Relaxed structures: Fd-3m LuIr2(110) on Pca21 ZrO2(110)

1 cell of LuIr2(110) on 1 of ZrO2(110), with [1-10] along [001]; the film is strained by −1.6% and −3.2% in the plane and +2.3% along its normal. The learned potential PET-MAD placed the film on the substrate, for up to three pairs of terminations. DFT then relaxed up to 6 Å on each side of the interface, with the rest of the substrate held and the rest of the film rigid, and the same atoms of each slab alone.

The interface (20 Ir, 10 Lu, 40 O and 20 Zr atoms), relaxed in r2SCAN+rVV10:
90
Lattice="5.0854 0 0 0 7.3101 0 0 0 44.8" pbc="T T F"
O 3.441 0.464 6.917
O 1.215 3.359 6.884
O 3.852 3.262 7.092
Zr 0.037 4.946 7.333
Zr 5.019 1.582 7.365
O 0.856 6.869 7.426
O 3.312 5.369 8.246
Zr 2.553 3.383 8.669
Zr 2.57 7.21 8.682
O 1.28 1.692 8.994
O 3.845 1.618 9.114
O 0.772 4.556 9.106
O 3.262 3.972 10.536
O 1.264 6.861 10.487
O 3.811 6.755 10.65
Zr 0.03 1.262 10.801
Zr 5.068 5.088 10.945
O 0.712 3.098 11.401
O 3.252 1.59 11.852
Zr 2.551 6.93 12.365
Zr 2.551 3.395 12.49
O 1.272 5.247 12.616
O 0.709 0.697 12.711
O 3.814 5.114 12.744
O 3.252 0.184 14.194
O 1.272 3.077 14.161
O 3.814 2.944 14.289
Zr 0.008 4.796 14.415
Zr 0.008 1.261 14.54
O 0.709 6.601 15.053
O 3.252 5.098 15.505
Zr 2.551 3.129 16.017
Zr 2.551 6.904 16.142
O 1.272 1.446 16.268
O 3.814 1.312 16.396
O 0.709 4.205 16.363
O 3.252 3.693 17.846
O 1.272 6.585 17.813
O 3.814 6.452 17.941
Zr 0.008 0.994 18.067
Zr 0.008 4.769 18.192
O 0.709 2.799 18.705
O 3.249 1.288 19.15
Zr 2.55 6.641 19.678
Zr 2.545 3.108 19.769
O 1.272 4.969 19.902
O 0.727 0.408 20.037
O 3.824 4.82 20.06
O 1.236 2.852 21.43
O 3.804 2.627 21.509
O 3.284 7.137 21.525
Zr 5.064 4.498 21.733
Zr 5.039 0.933 21.855
O 0.707 6.216 22.414
O 3.265 4.793 22.84
Zr 2.491 2.752 23.174
O 1.292 1.095 23.346
Zr 2.456 6.692 23.49
O 3.759 1.13 23.768
O 0.798 3.731 23.911
Ir 3.943 4.448 24.894
Lu 4.074 1.628 25.868
Lu 1.428 3.843 26.032
Ir 2.697 6.401 26.155
Ir 0.205 6.447 26.324
Ir 1.544 1.023 27.387
Ir 4 4.577 27.48
Lu 4.031 0.111 28.788
Ir 0.231 2.84 28.794
Lu 1.47 5.523 28.829
Ir 2.75 2.815 28.885
Ir 1.464 0.934 30.082
Ir 4.028 4.668 30.12
Lu 4.012 1.888 31.486
Lu 1.468 3.743 31.486
Ir 0.198 6.471 31.488
Ir 2.74 6.469 31.484
Ir 1.471 0.988 32.841
Ir 4.014 4.622 32.782
Lu 1.467 5.548 34.143
Lu 4.009 0.121 34.156
Ir 0.201 2.804 34.16
Ir 2.738 2.807 34.164
Ir 4.014 4.695 35.376
Ir 1.471 1.053 35.639
Ir 0.208 6.451 36.705
Ir 2.741 6.451 36.707
Lu 4.014 1.788 36.892
Lu 1.471 3.844 36.91
Ir 4.019 4.38 37.947

The slab of Pca21 ZrO2(110) alone (40 O and 20 Zr atoms), relaxed in r2SCAN+rVV10:
60
Lattice="5.0854 0 0 0 7.3101 0 0 0 30.24" pbc="T T F"
O 1.215 3.359 6.724
O 3.441 0.464 6.756
O 3.852 3.262 6.931
Zr 5.019 1.582 7.205
Zr 0.037 4.946 7.173
O 0.856 6.869 7.266
O 3.312 5.369 8.086
Zr 2.553 3.383 8.509
Zr 2.57 7.21 8.522
O 1.28 1.692 8.834
O 0.772 4.556 8.946
O 3.845 1.618 8.954
O 1.264 6.861 10.327
O 3.262 3.972 10.375
O 3.811 6.755 10.49
Zr 0.03 1.262 10.641
Zr 5.068 5.088 10.785
O 0.712 3.098 11.241
O 3.252 1.59 11.692
Zr 2.551 6.93 12.204
Zr 2.551 3.395 12.329
O 1.272 5.247 12.456
O 0.709 0.697 12.551
O 3.814 5.114 12.584
O 3.252 0.184 14.034
O 1.272 3.077 14.001
O 3.814 2.944 14.129
Zr 0.008 4.796 14.255
Zr 0.008 1.261 14.38
O 0.709 6.601 14.892
O 3.252 5.098 15.344
Zr 2.551 3.129 15.856
Zr 2.551 6.904 15.981
O 1.272 1.446 16.108
O 3.814 1.312 16.236
O 0.709 4.205 16.203
O 3.252 3.693 17.686
O 1.272 6.585 17.653
O 3.814 6.452 17.781
Zr 0.008 0.994 17.907
Zr 0.008 4.769 18.032
O 0.709 2.799 18.544
O 3.257 1.293 18.997
Zr 2.526 6.613 19.459
Zr 2.571 3.124 19.602
O 1.272 4.946 19.743
O 0.721 0.418 19.861
O 3.811 4.833 19.911
O 1.296 2.775 21.283
O 3.313 7.132 21.296
O 3.819 2.692 21.411
Zr 0.007 1.002 21.732
Zr 0.025 4.492 21.711
O 0.776 6.332 22.149
Zr 2.474 2.808 23.04
O 3.412 4.826 22.964
Zr 2.574 6.74 23.076
O 1.307 1.131 23.301
O 3.76 1.014 23.512
O 0.907 3.934 23.473

The strained slab of Fd-3m LuIr2(110) alone (20 Ir and 10 Lu atoms), relaxed in r2SCAN+rVV10:
30
Lattice="5.0854 0 0 0 7.3101 0 0 0 26.88" pbc="T T F"
Ir 4.062 4.358 6.948
Lu 1.519 3.882 8.02
Lu 4.061 1.849 8.129
Ir 0.246 6.477 8.167
Ir 2.79 6.477 8.169
Ir 1.518 1.025 9.354
Ir 4.059 4.694 9.507
Lu 4.06 0.106 10.761
Ir 0.252 2.846 10.766
Ir 2.784 2.846 10.773
Lu 1.517 5.56 10.772
Ir 1.517 0.971 12.06
Ir 4.061 4.702 12.094
Lu 4.06 1.91 13.452
Lu 1.516 3.765 13.453
Ir 0.246 6.492 13.454
Ir 2.787 6.491 13.45
Ir 4.061 4.643 14.749
Ir 1.519 1.01 14.807
Lu 4.057 0.143 16.122
Ir 0.248 2.825 16.126
Ir 2.786 2.829 16.13
Lu 1.515 5.57 16.11
Ir 4.061 4.717 17.342
Ir 1.519 1.075 17.606
Ir 0.256 6.472 18.671
Ir 2.788 6.473 18.673
Lu 4.061 1.809 18.858
Lu 1.519 3.866 18.876
Ir 4.067 4.402 19.913

The interface (20 Ir, 10 Lu, 40 O and 20 Zr atoms), relaxed in r2SCAN+rVV10:
90
Lattice="5.0854 0 0 0 7.3101 0 0 0 44.8" pbc="T T F"
O 1.215 3.359 7.14
O 3.441 0.464 7.172
O 3.852 3.262 7.347
Zr 5.019 1.582 7.621
Zr 0.037 4.946 7.588
O 0.856 6.869 7.682
O 3.312 5.369 8.502
Zr 2.553 3.383 8.925
Zr 2.57 7.21 8.937
O 1.28 1.692 9.249
O 3.845 1.618 9.37
O 0.772 4.556 9.362
O 1.264 6.861 10.743
O 3.262 3.972 10.791
O 3.811 6.755 10.906
Zr 0.03 1.262 11.057
Zr 5.068 5.088 11.201
O 0.712 3.098 11.657
O 3.252 1.59 12.108
Zr 2.551 6.93 12.62
Zr 2.551 3.395 12.745
O 1.272 5.247 12.872
O 0.709 0.697 12.967
O 3.814 5.114 12.999
O 3.252 0.184 14.45
O 1.272 3.077 14.417
O 3.814 2.944 14.545
Zr 0.008 4.796 14.671
Zr 0.008 1.261 14.796
O 0.709 6.601 15.308
O 3.252 5.098 15.76
Zr 2.551 3.129 16.272
Zr 2.551 6.904 16.397
O 1.272 1.446 16.524
O 0.709 4.205 16.619
O 3.814 1.312 16.652
O 3.252 3.693 18.102
O 1.272 6.585 18.069
O 3.814 6.452 18.197
Zr 0.008 0.994 18.323
Zr 0.008 4.769 18.448
O 0.709 2.799 18.96
O 3.213 1.28 19.363
Zr 2.544 6.66 19.927
Zr 2.57 3.103 20.014
O 1.28 4.943 20.185
O 0.677 0.387 20.321
O 3.822 4.845 20.264
O 3.838 2.604 21.732
O 1.298 2.689 21.659
O 3.252 7.268 21.794
Zr 5.076 4.439 21.928
Zr 0.013 0.974 22.207
O 0.596 6.26 22.665
O 3.091 4.739 22.799
Zr 2.483 2.878 23.434
Zr 2.464 6.495 23.572
O 0.52 3.649 23.782
O 1.341 1.108 23.918
O 3.792 1.395 24.185
Lu 5.051 2.675 25.591
Ir 3.74 5.517 25.815
Ir 1.169 5.47 25.946
Lu 2.531 0.856 26.031
Ir 2.536 3.55 26.928
Ir 5.011 7.205 27.195
Ir 1.181 1.809 28.363
Lu 5.022 4.422 28.457
Lu 2.476 6.313 28.512
Ir 3.73 1.745 28.562
Ir 2.474 3.667 29.689
Ir 5.057 7.239 29.786
Lu 2.493 0.842 31.14
Lu 5.035 2.697 31.14
Ir 1.221 5.423 31.138
Ir 3.765 5.424 31.141
Ir 2.494 3.598 32.484
Ir 5.036 7.251 32.484
Ir 1.222 1.772 33.849
Ir 3.764 1.768 33.85
Lu 5.033 4.494 33.847
Lu 2.49 6.352 33.847
Ir 2.495 3.663 35.11
Ir 5.039 7.183 35.106
Ir 3.767 5.429 36.55
Lu 2.492 0.776 36.64
Lu 5.036 2.762 36.64
Ir 1.222 5.421 36.557
Ir 5.04 0.195 37.671
Ir 2.5 3.351 37.674

The strained slab of Fd-3m LuIr2(110) alone (20 Ir and 10 Lu atoms), relaxed in r2SCAN+rVV10:
30
Lattice="5.0854 0 0 0 7.3101 0 0 0 25.6" pbc="T T F"
Ir 1.245 5.419 6.918
Ir 3.788 5.417 6.918
Lu 2.515 0.725 6.974
Lu 5.058 2.8 6.974
Ir 2.514 3.569 8.074
Ir 5.057 7.267 8.073
Ir 1.243 1.763 9.482
Ir 3.786 1.763 9.48
Lu 5.057 4.508 9.539
Lu 2.514 6.328 9.539
Ir 2.514 3.64 10.756
Ir 5.057 7.195 10.754
Lu 2.514 0.835 12.158
Lu 5.055 2.69 12.158
Ir 1.241 5.416 12.156
Ir 3.785 5.418 12.159
Ir 2.514 3.592 13.502
Ir 5.056 7.245 13.502
Ir 1.242 1.766 14.867
Ir 3.785 1.762 14.868
Lu 5.053 4.488 14.865
Lu 2.51 6.346 14.865
Ir 2.515 3.657 16.128
Ir 5.059 7.177 16.124
Ir 1.243 5.415 17.575
Ir 3.788 5.423 17.568
Lu 2.512 0.77 17.658
Lu 5.056 2.756 17.658
Ir 5.061 0.188 18.689
Ir 2.52 3.344 18.692

The interface (20 Ir, 10 Lu, 40 O and 20 Zr atoms), relaxed in r2SCAN+rVV10:
90
Lattice="5.0854 0 0 0 7.3101 0 0 0 43.2" pbc="T T F"
O 1.215 3.359 6.533
O 3.441 0.464 6.566
O 3.852 3.262 6.74
Zr 5.019 1.582 7.014
Zr 0.037 4.946 6.982
O 0.856 6.869 7.075
O 3.312 5.369 7.895
Zr 2.553 3.383 8.318
Zr 2.57 7.21 8.331
O 1.28 1.692 8.643
O 3.845 1.618 8.763
O 0.772 4.556 8.755
O 1.264 6.861 10.136
O 3.262 3.972 10.184
O 3.811 6.755 10.299
Zr 0.03 1.262 10.45
Zr 5.068 5.088 10.594
O 0.712 3.098 11.05
O 3.252 1.59 11.501
Zr 2.551 6.93 12.014
Zr 2.551 3.395 12.139
O 1.272 5.247 12.265
O 0.709 0.697 12.36
O 3.814 5.114 12.393
O 3.252 0.184 13.843
O 1.272 3.077 13.81
O 3.814 2.944 13.938
Zr 0.008 4.796 14.064
Zr 0.008 1.261 14.189
O 0.709 6.601 14.701
O 3.252 5.098 15.153
Zr 2.551 3.129 15.666
Zr 2.551 6.904 15.791
O 1.272 1.446 15.917
O 3.814 1.312 16.045
O 0.709 4.205 16.012
O 3.252 3.693 17.495
O 1.272 6.585 17.462
O 3.814 6.452 17.59
Zr 0.008 0.994 17.716
Zr 0.008 4.769 17.841
O 0.709 2.799 18.354
O 3.265 1.289 18.825
Zr 2.545 6.623 19.308
Zr 2.551 3.116 19.432
O 1.271 4.966 19.549
O 0.722 0.404 19.668
O 3.82 4.825 19.728
O 1.253 2.853 21.078
O 3.799 2.651 21.197
O 3.249 7.135 21.163
Zr 4.986 0.945 21.447
Zr 0.011 4.488 21.431
O 0.712 6.26 22.034
O 3.307 4.797 22.592
Zr 2.483 2.778 22.889
O 1.226 1.152 22.957
Zr 2.476 6.667 23.1
O 3.725 1.066 23.412
O 0.74 3.856 23.466
Ir 3.765 4.437 24.704
Ir 1.177 0.884 24.978
Lu 1.181 3.706 25.671
Lu 3.71 1.56 25.761
Ir 2.453 6.202 26.044
Ir 5 6.309 26.326
Ir 3.773 4.301 27.318
Ir 1.319 0.732 27.56
Ir 0.003 2.628 28.732
Lu 1.249 5.264 28.704
Ir 2.527 2.62 28.829
Lu 3.801 7.211 28.755
Ir 3.808 4.429 30.125
Ir 1.237 0.808 30.177
Lu 3.796 1.692 31.461
Lu 1.252 3.547 31.461
Ir 2.524 6.273 31.459
Ir 5.068 6.274 31.462
Ir 1.256 0.797 32.803
Ir 3.798 4.441 32.804
Ir 2.532 2.614 34.126
Ir 5.074 2.623 34.122
Lu 1.256 5.359 34.061
Lu 3.797 7.187 34.06
Ir 1.254 0.809 35.536
Ir 3.798 4.427 35.534
Lu 3.798 1.565 36.644
Lu 1.258 3.67 36.644
Ir 2.529 6.276 36.704
Ir 5.075 6.268 36.704

The strained slab of Fd-3m LuIr2(110) alone (20 Ir and 10 Lu atoms), relaxed in r2SCAN+rVV10:
30
Lattice="5.0854 0 0 0 7.3101 0 0 0 25.6" pbc="T T F"
Ir 1.29 1.083 6.919
Ir 3.833 4.228 6.919
Lu 3.832 1.659 7.968
Lu 1.29 3.652 7.967
Ir 0.018 6.31 7.967
Ir 2.561 6.311 7.963
Ir 1.29 0.754 9.479
Ir 3.831 4.556 9.479
Ir 0.016 2.654 10.695
Ir 2.559 2.656 10.698
Lu 1.288 5.392 10.702
Lu 3.831 7.228 10.703
Ir 1.287 0.856 12.132
Ir 3.831 4.455 12.132
Lu 3.831 1.728 13.437
Lu 1.287 3.583 13.438
Ir 0.017 6.311 13.439
Ir 2.558 6.309 13.435
Ir 1.291 0.833 14.78
Ir 3.832 4.477 14.78
Lu 1.29 5.395 16.038
Lu 3.832 7.223 16.037
Ir 0.023 2.659 16.099
Ir 2.566 2.651 16.102
Ir 1.288 0.845 17.512
Ir 3.833 4.463 17.51
Lu 3.833 1.601 18.62
Lu 1.293 3.707 18.62
Ir 0.024 6.304 18.68
Ir 2.564 6.312 18.681
